Relaxed point defects in SrB2Se4 (Cccm)

Each is one defect in a periodic cell, named by the atoms that it adds and removes. Nearby atoms may have rearranged, and its site needn't be the most stable one. Unless it was free, the lattice is the bulk crystal's, which may come from another functional.

One Se vacancy (B16Se31Sr8, charge +2), relaxed in r2SCAN:
55
Lattice="11.0807 0 0 5.5403 -10.7187 0 5.5403 0 -10.7481" pbc="T T T"
Se 20.816 -9.599 -10.745
Se 18.069 -4.166 -10.746
B 10.831 -3.111 -10.744
B 8.306 -2.567 -10.741
Se 18.009 -8.089 -9.204
Se 12.47 -8.013 -9.208
Se 9.734 -2.677 -9.198
Se 15.259 -2.697 -9.194
Sr 11.112 -10.629 -8.022
Sr 16.564 -10.632 -7.96
Sr 8.253 -5.403 -8.024
Sr 13.837 -5.406 -7.985
Se 9.689 -8.017 -6.931
Se 15.226 -8.014 -6.912
Se 6.922 -2.66 -6.917
Se 12.46 -2.65 -6.942
Se 12.443 -9.566 -5.376
Se 17.981 -9.566 -5.373
B 8.302 -8.057 -5.389
B 13.844 -8.057 -5.362
B 11.069 -7.986 -5.385
B 16.608 -7.984 -5.364
Se 6.93 -6.478 -5.38
Se 12.471 -6.479 -5.365
Se 9.662 -4.203 -5.39
Se 15.202 -4.203 -5.367
B 5.532 -2.697 -5.368
B 11.071 -2.696 -5.384
B 8.3 -2.625 -5.365
B 13.84 -2.624 -5.386
Se 4.168 -1.115 -5.394
Se 9.706 -1.114 -5.351
Se 9.681 -8.026 -3.84
Se 15.226 -8.023 -3.818
Se 6.914 -2.659 -3.811
Se 12.455 -2.666 -3.836
Sr 11.033 -10.648 -2.787
Sr 8.302 -5.418 -2.771
Sr 16.654 -10.643 -2.725
Sr 13.796 -5.412 -2.725
Se 9.724 -2.719 -1.56
Se 12.471 -8.094 -1.546
Se 6.932 -8.02 -1.54
Se 4.193 -2.683 -1.538
Se 9.74 -9.609 -0.002
B 8.319 -8.08 -0.001
B 13.854 -8.104 -0.001
B 5.541 -7.996 0
B 11.088 -8.015 -0.001
Se 4.113 -6.496 -0.004
Se 9.676 -6.5 -0.004
Se 6.977 -4.169 -0.007
B 8.608 -2.995 -0.002
B 11.151 -2.646 -0.004
Se 1.384 -1.062 -0.001

One Se vacancy (B16Se31Sr8, charge -2), loosely relaxed in r2SCAN:
55
Lattice="11.0807 0 0 5.5403 -10.7187 0 5.5403 0 -10.7481" pbc="T T T"
Se 15.431 -9.923 -10.721
B 11.714 -8.262 -10.744
B 16.518 -8.225 -10.693
B 13.214 -7.844 -10.739
B 19.478 -7.837 -10.697
Se 9.491 -6.147 -10.732
Se 12.466 -4.232 -10.723
Se 17.959 -4.213 -10.737
B 8.297 -2.675 -10.728
B 11.087 -2.687 -10.729
B 13.85 -2.675 -10.731
B 16.616 -2.677 -10.737
Se 6.924 -1.124 -10.735
Se 12.501 -1.143 -10.737
Se 21.078 -9.318 -10.633
Se 14.921 -6.758 -10.63
Se 17.997 -8.031 -9.174
Se 9.69 -2.678 -9.179
Se 15.232 -2.669 -9.164
Sr 11.09 -10.703 -8.109
Sr 16.657 -10.714 -8.111
Sr 8.255 -5.348 -8.104
Sr 13.858 -5.349 -8.096
Se 9.687 -8.038 -6.972
Se 15.25 -8.015 -6.969
Se 6.927 -2.665 -6.901
Se 12.464 -2.684 -6.9
Se 12.445 -9.586 -5.465
Se 12.491 -6.481 -5.464
Se 17.965 -9.579 -5.401
B 8.32 -8.088 -5.398
B 13.857 -8.07 -5.439
B 11.08 -7.998 -5.444
B 16.613 -7.984 -5.391
Se 6.97 -6.491 -5.391
Se 15.205 -4.226 -5.356
B 5.541 -2.717 -5.354
B 13.851 -2.633 -5.356
Se 4.188 -1.125 -5.364
Se 9.729 -1.131 -5.357
Se 9.659 -4.227 -5.348
B 11.077 -2.723 -5.347
B 8.312 -2.635 -5.348
Se 9.742 -8.046 -3.881
Se 15.196 -8.027 -3.869
Se 6.921 -2.688 -3.804
Se 12.47 -2.667 -3.806
Sr 11.085 -10.699 -2.621
Sr 16.61 -10.66 -2.606
Sr 8.282 -5.452 -2.606
Sr 13.835 -5.383 -2.614
Se 6.957 -8.098 -1.992
Se 12.461 -8.034 -1.481
Se 4.155 -2.683 -1.529
Se 9.69 -2.684 -1.539

One Se vacancy (B16Se31Sr8, charge +1, atomic moments summing to 0.5 μB), relaxed in r2SCAN:
55
Lattice="11.0807 0 0 5.5403 -10.7187 0 5.5403 0 -10.7481" pbc="T T T"
B 8.326 -2.585 -10.744
Se 18.01 -8.081 -9.2
Se 12.472 -8.03 -9.204
Se 15.232 -2.7 -9.2
Se 9.705 -2.647 -9.192
Sr 11.118 -10.652 -8.024
Sr 16.559 -10.712 -8.041
Sr 8.299 -5.365 -8.049
Sr 13.818 -5.403 -8.012
Se 9.7 -8.02 -6.923
Se 15.219 -8.041 -6.92
Se 6.922 -2.662 -6.919
Se 12.457 -2.67 -6.931
Se 12.435 -9.58 -5.352
Se 17.976 -9.58 -5.398
B 8.303 -8.074 -5.388
B 13.843 -8.073 -5.361
B 11.071 -7.998 -5.367
B 16.611 -7.997 -5.382
Se 6.937 -6.489 -5.392
Se 12.477 -6.489 -5.358
Se 9.661 -4.213 -5.374
Se 15.201 -4.212 -5.375
B 5.531 -2.705 -5.374
B 11.071 -2.705 -5.375
B 8.301 -2.629 -5.367
B 13.84 -2.629 -5.383
Se 4.17 -1.12 -5.39
Se 9.711 -1.12 -5.361
Se 9.675 -8.052 -3.83
Se 15.236 -8.027 -3.826
Se 6.911 -2.676 -3.818
Se 12.455 -2.67 -3.83
Sr 16.66 -10.658 -2.726
Sr 8.281 -5.412 -2.739
Sr 13.842 -5.373 -2.7
Sr 5.481 -0.003 -2.709
Se 9.695 -2.707 -1.558
Se 12.473 -8.089 -1.55
Se 6.936 -8.034 -1.543
Se 4.167 -2.654 -1.55
Se 9.737 -9.602 -0.002
Se 15.276 -9.6 -0.003
B 8.319 -8.082 0
B 13.854 -8.103 -0.002
B 5.545 -8.002 0
B 11.091 -8.017 0
Se 4.118 -6.505 0.001
Se 9.674 -6.502 0.001
Se 6.92 -4.151 -0.004
Se 12.501 -4.171 0
B 8.557 -3.04 -0.005
B 5.481 -2.711 0.001
B 11.129 -2.647 -0.005
Se 1.37 -1.073 0

One Se vacancy (B16Se31Sr8, charge -1, atomic moments summing to 0.5 μB), loosely relaxed in r2SCAN:
55
Lattice="11.0807 0 0 5.5403 -10.7187 0 5.5403 0 -10.7481" pbc="T T T"
Se 15.199 -9.702 -10.739
B 16.578 -8.107 -10.705
B 19.564 -7.884 -10.699
Se 15.025 -6.67 -10.672
Se 9.5 -6.162 -10.716
Se 12.473 -4.219 -10.728
Se 17.902 -4.21 -10.731
B 8.254 -2.686 -10.722
B 11.034 -2.725 -10.728
B 16.57 -2.659 -10.731
B 13.796 -2.615 -10.734
Se 6.903 -1.127 -10.716
Se 12.374 -1.123 -10.741
Se 21.197 -9.358 -10.64
Se 18.032 -8.092 -9.191
Se 9.653 -2.691 -9.178
Se 15.174 -2.609 -9.175
Sr 11.048 -10.709 -8.063
Sr 16.584 -10.711 -8.068
Sr 8.237 -5.362 -8.106
Sr 13.884 -5.327 -8.08
Se 9.692 -8.033 -6.967
Se 15.25 -8.01 -6.951
Se 6.898 -2.668 -6.904
Se 12.447 -2.674 -6.905
Se 12.45 -9.583 -5.445
Se 17.978 -9.579 -5.407
B 8.327 -8.079 -5.396
B 13.861 -8.068 -5.414
B 11.086 -7.994 -5.439
B 16.623 -7.989 -5.381
Se 6.967 -6.491 -5.381
Se 12.497 -6.484 -5.45
Se 9.641 -4.218 -5.367
B 5.519 -2.712 -5.351
B 11.057 -2.716 -5.356
B 8.288 -2.63 -5.359
Se 4.159 -1.124 -5.352
Se 9.704 -1.125 -5.355
Se 15.184 -4.218 -5.344
B 13.823 -2.632 -5.349
Se 9.751 -8.022 -3.875
Se 15.213 -8.031 -3.853
Se 6.903 -2.675 -3.807
Se 12.435 -2.678 -3.807
Sr 11.046 -10.701 -2.665
Sr 16.616 -10.667 -2.629
Sr 8.331 -5.378 -2.641
Sr 13.809 -5.392 -2.604
Se 7.044 -8.082 -1.958
Se 12.511 -8.095 -1.474
Se 4.111 -2.695 -1.526
Se 9.642 -2.616 -1.531
B 8.053 -8.271 -0.054
B 6.383 -8.371 -0.041

One Sr vacancy (B16Se32Sr7, charge -2), relaxed in r2SCAN:
55
Lattice="11.0807 0 0 5.5403 -10.7187 0 5.5403 0 -10.7481" pbc="T T T"
Se 20.824 -9.576 -10.716
B 11.095 -8.01 -10.726
B 13.845 -8.038 -10.741
B 13.864 -2.682 -10.745
B 16.615 -2.708 -10.731
Se 6.887 -1.144 -10.718
Se 12.487 -8.048 -9.207
Se 18.012 -8.039 -9.233
Se 9.693 -2.68 -9.235
Se 15.219 -2.677 -9.213
Sr 8.311 -5.347 -8.052
Sr 13.85 -5.348 -8.085
Sr 11.079 -0.001 -8.065
Se 9.68 -8.043 -6.925
Se 15.236 -8.034 -6.899
Se 6.948 -2.667 -6.925
Se 12.477 -2.673 -6.902
Se 12.427 -9.571 -5.417
Se 17.976 -9.561 -5.359
B 8.324 -8.042 -5.39
B 11.073 -8.005 -5.406
B 16.613 -7.987 -5.352
Se 6.933 -6.469 -5.354
Se 12.49 -6.479 -5.375
Se 9.693 -4.249 -5.36
Se 15.217 -4.239 -5.379
B 5.554 -2.714 -5.405
B 8.302 -2.676 -5.392
B 11.095 -2.731 -5.356
Se 9.731 -1.156 -5.361
Se 4.2 -1.148 -5.412
B 13.824 -8.09 -5.346
B 13.884 -2.628 -5.348
Se 9.695 -8.025 -3.827
Se 15.23 -8.04 -3.803
Se 6.931 -2.697 -3.828
Se 12.473 -2.684 -3.806
Sr 8.317 -5.355 -2.69
Sr 13.86 -5.355 -2.688
Sr 5.547 -0.012 -2.744
Sr 11.089 -0.011 -2.637
Se 6.935 -8.024 -1.555
Se 12.477 -8.038 -1.578
Se 4.152 -2.681 -1.581
Se 9.698 -2.698 -1.559
Se 9.732 -9.562 -0.025
B 13.885 -8.091 -0.037
B 11.094 -7.988 -0.03
Se 4.135 -6.483 -0.005
Se 9.694 -6.466 -0.024
Se 6.933 -4.253 -0.027
Se 12.492 -4.238 -0.01
B 5.532 -2.731 -0.034
B 2.743 -2.629 -0.038
Se 6.895 -1.158 -0.024

One Sr vacancy (B16Se32Sr7, charge -1, atomic moments summing to 0.7 μB), relaxed in r2SCAN:
55
Lattice="11.0807 0 0 5.5403 -10.7187 0 5.5403 0 -10.7481" pbc="T T T"
Se 20.821 -9.566 -10.733
B 13.843 -8.053 -10.744
B 11.095 -8.009 -10.727
Se 9.672 -6.486 -10.738
B 13.867 -2.679 -10.744
B 16.611 -2.697 -10.735
Se 6.89 -1.141 -10.727
Se 12.481 -8.039 -9.211
Se 18.008 -8.032 -9.225
Se 9.693 -2.684 -9.227
Se 15.224 -2.667 -9.214
Sr 16.618 -10.714 -8.06
Sr 13.85 -5.349 -8.075
Sr 8.299 -5.347 -8.048
Se 9.68 -8.033 -6.926
Se 15.235 -8.025 -6.904
Se 6.95 -2.655 -6.928
Se 12.478 -2.677 -6.902
Se 12.43 -9.565 -5.404
Se 17.976 -9.563 -5.361
B 8.326 -8.062 -5.385
B 11.072 -7.999 -5.416
B 16.612 -7.983 -5.362
Se 6.939 -6.477 -5.366
Se 12.487 -6.485 -5.385
Se 9.692 -4.251 -5.366
Se 15.227 -4.231 -5.386
B 5.558 -2.707 -5.412
B 8.299 -2.668 -5.391
B 11.098 -2.739 -5.359
B 13.877 -2.629 -5.35
Se 9.73 -1.162 -5.361
Se 4.192 -1.147 -5.405
B 13.833 -8.09 -5.346
Se 9.696 -8.045 -3.832
Se 15.235 -8.044 -3.809
Se 6.925 -2.695 -3.834
Se 12.472 -2.693 -3.809
Sr 8.321 -5.363 -2.697
Sr 13.866 -5.365 -2.695
Sr 5.546 -0.012 -2.734
Sr 11.093 -0.01 -2.656
Se 6.936 -8.037 -1.554
Se 12.477 -8.037 -1.571
Se 4.152 -2.683 -1.572
Se 9.698 -2.692 -1.557
Se 9.737 -9.564 -0.02
B 13.873 -8.086 -0.027
B 11.096 -7.988 -0.024
Se 9.685 -6.476 -0.018
Se 6.938 -4.249 -0.022
Se 12.492 -4.228 -0.004
B 5.529 -2.731 -0.026
B 2.751 -2.629 -0.026
Se 6.895 -1.16 -0.018

One B vacancy (B15Se32Sr8, charge -3), loosely relaxed in r2SCAN:
55
Lattice="11.0807 0 0 5.5403 -10.7187 0 5.5403 0 -10.7481" pbc="T T T"
Se 20.534 -9.841 -10.745
Se 15.279 -9.602 -10.739
B 19.514 -8.098 -10.746
B 16.627 -8.02 -10.744
Se 17.936 -4.217 -10.746
B 11.047 -2.753 -10.747
B 8.264 -2.679 -10.746
Se 12.366 -1.156 -10.746
Se 17.997 -8.053 -9.193
Se 9.657 -2.714 -9.197
Se 15.191 -2.655 -9.196
Se 12.646 -8.069 -9.054
Sr 11.058 -10.528 -8.245
Sr 8.292 -5.404 -8.168
Sr 16.62 -10.684 -8.079
Sr 13.839 -5.462 -8.116
Se 9.701 -8.004 -6.93
Se 15.322 -8.031 -6.907
Se 12.46 -2.677 -6.913
Se 6.924 -2.644 -6.931
Se 12.473 -9.585 -5.417
B 8.357 -8.075 -5.355
B 13.896 -8.078 -5.4
B 11.124 -7.985 -5.419
Se 6.996 -6.482 -5.357
Se 12.541 -6.481 -5.4
Se 9.661 -4.211 -5.378
Se 15.202 -4.208 -5.374
B 5.539 -2.702 -5.387
B 11.079 -2.706 -5.357
B 8.306 -2.624 -5.383
B 13.847 -2.622 -5.364
Se 4.188 -1.115 -5.395
Se 18.016 -9.583 -5.335
B 16.661 -7.989 -5.341
Se 9.728 -1.118 -5.347
Se 9.787 -8.025 -3.853
Se 15.24 -8.013 -3.826
Se 6.918 -2.681 -3.833
Se 12.462 -2.65 -3.814
Sr 11.078 -10.686 -2.659
Sr 8.312 -5.463 -2.637
Sr 13.842 -5.418 -2.577
Sr 16.595 -10.539 -2.5
Se 7.161 -8.106 -1.736
Se 9.656 -2.655 -1.553
Se 12.463 -8.06 -1.547
Se 4.12 -2.713 -1.548
B 8.195 -8.082 -0.007
Se 9.679 -6.501 -0.002
Se 4.01 -6.413 -0.003
Se 6.943 -4.239 0
B 11.034 -2.681 0
B 8.27 -2.634 -0.001
Se 1.361 -1.137 -0.002

One B vacancy (B15Se32Sr8, charge -2, atomic moments summing to 0.6 μB), loosely relaxed in r2SCAN:
55
Lattice="11.0807 0 0 5.5403 -10.7187 0 5.5403 0 -10.7481" pbc="T T T"
Se 15.272 -9.595 -10.701
B 19.472 -8.124 -10.728
B 16.624 -8.012 -10.723
Se 9.593 -6.494 -10.685
Se 12.494 -4.238 -10.744
Se 17.971 -4.233 -10.744
B 11.058 -2.752 -10.741
B 8.282 -2.679 -10.739
Se 17.994 -8.063 -9.175
Se 12.544 -7.984 -9.177
Se 9.671 -2.715 -9.192
Se 15.211 -2.646 -9.204
Sr 11.034 -10.568 -8.22
Sr 16.629 -10.704 -8.062
Sr 8.273 -5.384 -8.106
Sr 13.865 -5.393 -8.095
Se 9.691 -8 -6.931
Se 15.286 -8.027 -6.92
Se 12.463 -2.678 -6.909
Se 6.925 -2.635 -6.928
Se 12.46 -9.574 -5.445
B 8.344 -8.071 -5.357
B 13.879 -8.07 -5.399
B 11.113 -7.978 -5.42
B 16.643 -7.993 -5.356
Se 6.974 -6.485 -5.358
Se 12.528 -6.472 -5.395
Se 9.659 -4.211 -5.374
Se 15.208 -4.207 -5.365
B 5.54 -2.696 -5.384
B 11.081 -2.71 -5.353
B 8.307 -2.621 -5.378
B 13.85 -2.622 -5.362
Se 4.185 -1.11 -5.392
Se 18.004 -9.578 -5.349
Se 9.731 -1.118 -5.35
Se 9.769 -8.024 -3.849
Se 15.233 -8.027 -3.832
Se 6.918 -2.675 -3.829
Se 12.467 -2.663 -3.811
Sr 11.074 -10.69 -2.666
Sr 16.6 -10.601 -2.556
Sr 8.311 -5.437 -2.648
Sr 13.868 -5.419 -2.601
Se 7.165 -8.137 -1.738
Se 9.673 -2.666 -1.553
Se 12.458 -8.039 -1.527
Se 4.134 -2.72 -1.542
Se 15.018 -9.82 -0.028
B 8.234 -8.069 -0.035
Se 9.683 -6.491 -0.003
B 11.052 -2.695 -0.006
B 8.285 -2.636 -0.006
Se 6.845 -1.157 0
Se 1.369 -1.145 -0.002

One interstitial Se atom (B16Se33Sr8, charge -2), loosely relaxed in r2SCAN:
57
Lattice="11.0807 0 0 5.5403 -10.7187 0 5.5403 0 -10.7481" pbc="T T T"
B 11.262 -3.25 -10.57
B 8.258 -2.399 -10.623
Se 12.372 -1.359 -10.602
Se 18.001 -8.105 -9.296
Se 12.462 -8.006 -9.328
Se 15.3 -2.611 -9.331
Se 10.86 -4.197 -8.863
Se 8.711 -1.764 -8.773
Sr 8.208 -5.214 -8.154
Sr 13.651 -5.218 -8.195
Sr 5.957 -0.141 -8.235
Sr 11.037 -0.016 -8.112
Se 9.703 -8.113 -7.012
Se 15.209 -7.968 -6.998
Se 12.588 -2.519 -6.777
Se 6.681 -2.801 -6.717
Se 17.927 -9.583 -5.477
B 8.317 -8.129 -5.48
B 11.065 -8.064 -5.456
B 16.604 -7.965 -5.464
Se 6.986 -6.51 -5.475
Se 9.666 -4.199 -5.457
Se 12.467 -9.608 -5.414
B 13.833 -8.056 -5.441
Se 12.435 -6.511 -5.418
B 11.07 -2.683 -5.376
Se 9.636 -1.142 -5.401
B 8.229 -2.676 -5.345
Se 15.082 -4.247 -5.197
B 13.821 -2.575 -5.163
B 5.449 -2.793 -5.114
Se 4.193 -1.13 -5.131
Se 9.683 -8.174 -3.911
Se 15.226 -7.962 -3.905
Se 6.956 -2.778 -3.69
Se 12.342 -2.678 -3.726
Sr 16.521 -10.641 -2.857
Sr 8.519 -5.461 -2.9
Sr 13.766 -5.35 -2.626
Sr 5.572 -0.174 -2.561
Se 12.454 -8.16 -1.665
Se 6.912 -8.005 -1.66
Se 9.716 -2.584 -1.72
Se 4.233 -2.838 -1.219
Se 7.326 -4.375 -0.411
Se 1.297 -0.994 -0.428
B 11.09 -2.609 -0.184
Se 15.282 -9.663 -0.075
Se 9.688 -9.594 -0.082
B 13.835 -8.2 -0.109
B 8.311 -8.052 -0.121
B 11.083 -8.063 -0.096
B 5.511 -8.028 -0.107
Se 4.027 -6.603 -0.101
Se 9.735 -6.516 -0.105
B 8.396 -2.643 -0.141
Se 12.481 -4.101 -0.012

One interstitial Se atom (B16Se33Sr8, charge -1, atomic moments summing to 0.6 μB), loosely relaxed in r2SCAN:
57
Lattice="11.0807 0 0 5.5403 -10.7187 0 5.5403 0 -10.7481" pbc="T T T"
Se 18.047 -4.134 -10.747
B 11.231 -3.107 -10.718
B 8.243 -2.444 -10.675
Se 12.394 -1.336 -10.687
Se 18.007 -8.093 -9.282
Se 12.455 -8.035 -9.294
Se 15.256 -2.685 -9.294
Se 10.732 -3.902 -8.943
Se 8.839 -1.881 -8.833
Sr 16.631 -10.702 -8.106
Sr 8.213 -5.331 -8.137
Sr 13.635 -5.249 -8.146
Sr 5.729 -0.087 -8.122
Se 9.702 -8.109 -7.002
Se 15.217 -7.974 -6.994
Se 6.718 -2.797 -6.772
Se 12.608 -2.528 -6.782
Se 17.936 -9.589 -5.454
B 8.313 -8.128 -5.46
B 16.606 -7.977 -5.452
Se 6.981 -6.514 -5.456
Se 9.685 -4.206 -5.478
Se 12.469 -9.607 -5.413
B 11.072 -8.057 -5.444
B 13.843 -8.061 -5.438
Se 12.445 -6.51 -5.417
B 8.256 -2.674 -5.379
B 11.087 -2.683 -5.381
Se 9.662 -1.14 -5.416
Se 15.115 -4.244 -5.219
B 5.483 -2.789 -5.166
B 13.851 -2.579 -5.181
Se 4.219 -1.126 -5.174
Se 9.689 -8.156 -3.902
Se 15.227 -7.988 -3.897
Se 6.978 -2.764 -3.729
Se 12.374 -2.665 -3.735
Sr 8.509 -5.467 -2.893
Sr 16.534 -10.663 -2.826
Sr 13.79 -5.364 -2.657
Sr 5.593 -0.108 -2.616
Se 9.72 -2.652 -1.676
Se 12.459 -8.121 -1.642
Se 6.926 -8.044 -1.638
Se 4.183 -2.765 -1.331
Se 7.225 -4.411 -0.383
Se 1.244 -1.018 -0.277
Se 15.262 -9.658 -0.058
Se 9.707 -9.593 -0.07
B 13.842 -8.167 -0.092
B 8.31 -8.071 -0.089
B 5.527 -8.047 -0.093
B 11.081 -8.042 -0.079
Se 4.074 -6.589 -0.101
Se 9.706 -6.514 -0.072
B 8.375 -2.702 -0.12
B 11.071 -2.671 -0.119

One interstitial Sr atom (B16Se32Sr9, charge +2), loosely relaxed in r2SCAN:
57
Lattice="11.0807 0 0 5.5403 -10.7187 0 5.5403 0 -10.7481" pbc="T T T"
Se 15.253 -9.56 -10.736
B 13.868 -8.033 -10.727
Se 15.263 -6.454 -10.719
Se 12.443 -4.236 -10.714
B 13.852 -2.67 -10.727
Se 12.478 -1.134 -10.731
Se 18.065 -8.098 -9.229
Se 12.427 -7.972 -9.201
Se 15.286 -2.733 -9.198
Se 9.651 -2.582 -9.226
Sr 16.63 -10.707 -8.071
Sr 10.425 -5.339 -8.087
Sr 13.851 -5.344 -8.082
Sr 17.241 -5.334 -8.089
Sr 5.555 -0.005 -8.115
Se 9.65 -8.112 -6.959
Se 15.284 -7.972 -6.991
Se 12.44 -2.722 -6.977
Se 7.004 -2.605 -6.949
B 13.849 -8.03 -5.459
Se 12.44 -6.46 -5.47
Se 15.276 -4.246 -5.471
B 13.878 -2.665 -5.454
Se 4.183 -1.144 -5.459
Se 12.473 -9.561 -5.449
Se 17.959 -9.567 -5.384
B 8.305 -8.086 -5.385
B 11.063 -8.033 -5.434
B 16.628 -7.968 -5.375
B 5.58 -2.681 -5.43
B 11.102 -2.719 -5.357
B 8.338 -2.62 -5.368
Se 9.758 -1.13 -5.371
Se 6.98 -6.481 -5.335
Se 9.676 -4.212 -5.301
Se 9.709 -8.046 -3.868
Se 15.198 -8.01 -3.888
Se 6.921 -2.665 -3.856
Se 12.534 -2.677 -3.877
Sr 13.863 -5.342 -2.775
Sr 11.101 -10.716 -2.724
Sr 16.629 -10.717 -2.717
Sr 8.317 -5.354 -2.669
Se 12.457 -8.038 -1.572
Se 4.184 -2.651 -1.569
Se 6.979 -8.021 -1.549
Se 9.666 -2.699 -1.548
Se 15.29 -9.572 -0.054
B 13.867 -8.079 -0.059
B 5.545 -7.978 -0.066
Se 4.116 -6.483 -0.114
Se 12.532 -4.214 -0.107
B 11.092 -2.726 -0.063
B 2.773 -2.61 -0.053
Se 1.341 -1.128 -0.056
B 11.107 -8.024 -0.003
B 5.531 -2.658 -0.001

One interstitial Sr atom (B16Se32Sr9, charge +1, atomic moments summing to 0.4 μB), relaxed in r2SCAN:
57
Lattice="11.0807 0 0 5.5403 -10.7187 0 5.5403 0 -10.7481" pbc="T T T"
Se 15.262 -6.484 -10.741
Se 12.46 -4.211 -10.74
B 13.856 -2.647 -10.746
Se 18.054 -8.122 -9.254
Se 9.663 -2.569 -9.252
Se 12.439 -7.997 -9.227
Se 15.281 -2.7 -9.221
Sr 11.094 -10.714 -8.111
Sr 16.626 -10.708 -8.078
Sr 10.333 -5.341 -8.088
Sr 13.85 -5.34 -8.094
Sr 17.365 -5.345 -8.094
Se 15.284 -7.994 -6.962
Se 12.439 -2.689 -6.954
Se 9.663 -8.127 -6.928
Se 6.985 -2.581 -6.926
Se 12.475 -9.585 -5.439
Se 17.969 -9.594 -5.373
B 8.308 -8.1 -5.365
B 11.069 -8.052 -5.41
B 13.851 -8.051 -5.438
B 16.63 -7.995 -5.35
Se 12.452 -6.486 -5.441
Se 15.262 -4.216 -5.442
B 5.571 -2.656 -5.409
B 8.331 -2.607 -5.358
B 13.87 -2.642 -5.435
Se 4.173 -1.118 -5.439
Se 9.746 -1.108 -5.37
Se 6.971 -6.507 -5.306
Se 9.675 -4.191 -5.29
B 11.094 -2.698 -5.34
Se 15.197 -8.027 -3.863
Se 12.523 -2.664 -3.855
Se 9.71 -8.055 -3.841
Se 6.921 -2.659 -3.837
Sr 13.862 -5.345 -2.773
Sr 11.099 -10.714 -2.72
Sr 16.628 -10.712 -2.715
Sr 8.322 -5.351 -2.656
Se 12.468 -8.051 -1.593
Se 6.976 -8.027 -1.577
Se 9.665 -2.675 -1.575
Se 4.181 -2.648 -1.592
Se 15.29 -9.593 -0.058
B 13.869 -8.095 -0.069
B 5.549 -7.998 -0.085
Se 4.125 -6.508 -0.13
Se 12.518 -4.192 -0.13
B 11.09 -2.703 -0.087
B 2.773 -2.603 -0.068
Se 1.348 -1.11 -0.061
Se 9.709 -9.586 -0.012
B 8.326 -8.051 -0.005
B 11.107 -8.053 -0.027
B 5.535 -2.643 -0.024
Se 6.935 -1.112 0

One interstitial B atom (B17Se32Sr8, charge +3), loosely relaxed in r2SCAN:
57
Lattice="11.0807 0 0 5.5403 -10.7187 0 5.5403 0 -10.7481" pbc="T T T"
Se 20.905 -9.358 -10.746
B 19.115 -8.568 -10.739
B 16.57 -8.029 -10.734
Se 15.252 -6.476 -10.742
Se 9.877 -6.017 -10.675
Se 12.741 -4.419 -10.735
B 16.541 -2.732 -10.718
B 13.811 -2.599 -10.704
Se 6.893 -1.199 -10.684
B 10.83 -4.308 -10.407
Se 9.7 -2.907 -9.279
Se 17.984 -8.17 -9.193
Se 12.468 -7.908 -9.199
Se 15.166 -2.604 -9.166
Sr 11.092 -10.661 -8.011
Sr 11.068 -0.021 -7.963
Sr 8.11 -5.464 -7.943
Sr 13.998 -5.392 -7.895
Se 15.243 -8.093 -6.898
Se 9.675 -8.035 -6.927
Se 6.934 -2.674 -6.93
Se 12.477 -2.707 -6.945
Se 9.673 -4.231 -5.459
Se 12.437 -9.595 -5.391
Se 17.984 -9.611 -5.355
B 8.295 -8.091 -5.374
B 13.842 -8.093 -5.357
B 11.069 -8.012 -5.388
Se 12.477 -6.509 -5.372
B 5.53 -2.704 -5.361
B 8.309 -2.657 -5.387
B 11.072 -2.723 -5.413
B 13.841 -2.653 -5.378
Se 4.158 -1.139 -5.399
Se 9.707 -1.147 -5.378
B 16.606 -8.041 -5.339
Se 6.911 -6.519 -5.338
Se 15.227 -4.217 -5.311
Se 9.689 -8.054 -3.838
Se 15.212 -8.064 -3.799
Se 6.913 -2.686 -3.825
Se 12.429 -2.694 -3.843
Sr 11.05 -10.68 -2.826
Sr 8.442 -5.375 -2.827
Sr 13.765 -5.412 -2.771
Sr 16.648 -10.7 -2.711
Se 3.95 -2.571 -1.67
Se 6.93 -7.925 -1.555
Se 12.456 -8.126 -1.526
Se 9.628 -2.626 -1.512
B 5.286 -2.472 -0.236
Se 6.786 -1.181 -0.062
Se 9.669 -9.578 0.001
B 8.302 -8.015 -0.002
B 5.608 -7.698 -0.002
Se 12.36 -4.314 -0.011
B 2.611 -2.782 -0.047

Se in place of one Sr atom (B16Se33Sr7, charge +2), loosely relaxed in r2SCAN:
56
Lattice="11.0807 0 0 5.5403 -10.7187 0 5.5403 0 -10.7481" pbc="T T T"
B 16.617 -8.076 -10.725
B 11.056 -8.011 -10.68
Se 9.652 -6.51 -10.702
B 16.594 -2.688 -10.731
Se 6.882 -1.131 -10.687
B 19.382 -8.094 -10.617
Se 20.827 -9.606 -10.471
Se 12.476 -8.014 -9.176
Se 9.674 -2.692 -9.232
Se 15.207 -2.594 -9.214
Se 17.951 -8.029 -9.136
Sr 13.945 -5.258 -8.094
Sr 8.178 -5.227 -8.114
Sr 11.064 -0.044 -8.081
Se 11.046 -10.157 -7.745
Se 15.301 -8.02 -7.014
Se 12.462 -2.685 -6.976
Se 6.923 -2.477 -6.971
Se 9.776 -8.106 -6.922
Se 12.43 -9.583 -5.502
B 13.918 -8.033 -5.512
Se 9.654 -4.203 -5.451
B 13.847 -2.639 -5.458
B 16.666 -8.083 -5.447
Se 7.061 -6.624 -5.447
Se 12.53 -6.485 -5.393
Se 15.255 -4.179 -5.42
B 11.085 -2.713 -5.424
B 5.557 -2.647 -5.436
B 8.304 -2.577 -5.429
Se 4.18 -1.088 -5.415
Se 9.745 -1.111 -5.371
Se 17.998 -9.699 -5.348
B 8.338 -8.257 -5.306
B 11.128 -7.961 -5.329
Se 15.235 -8.09 -3.926
Se 6.926 -2.661 -3.882
Se 12.486 -2.679 -3.893
Se 9.749 -8.089 -3.809
Sr 8.304 -5.363 -2.729
Sr 13.861 -5.37 -2.686
Sr 5.547 -0.075 -2.641
Sr 11.073 -0.083 -2.621
Se 4.125 -2.707 -1.572
Se 9.681 -2.722 -1.551
Se 6.858 -8.094 -1.515
Se 12.526 -8.125 -1.481
Se 9.707 -9.657 -0.008
B 8.302 -8.172 -0.036
Se 9.637 -6.582 -0.016
Se 6.93 -4.262 -0.038
Se 12.446 -4.226 -0.038
B 5.516 -2.75 -0.027
B 8.3 -2.667 -0.002
B 2.732 -2.638 -0.017
Se 6.869 -1.173 -0.012
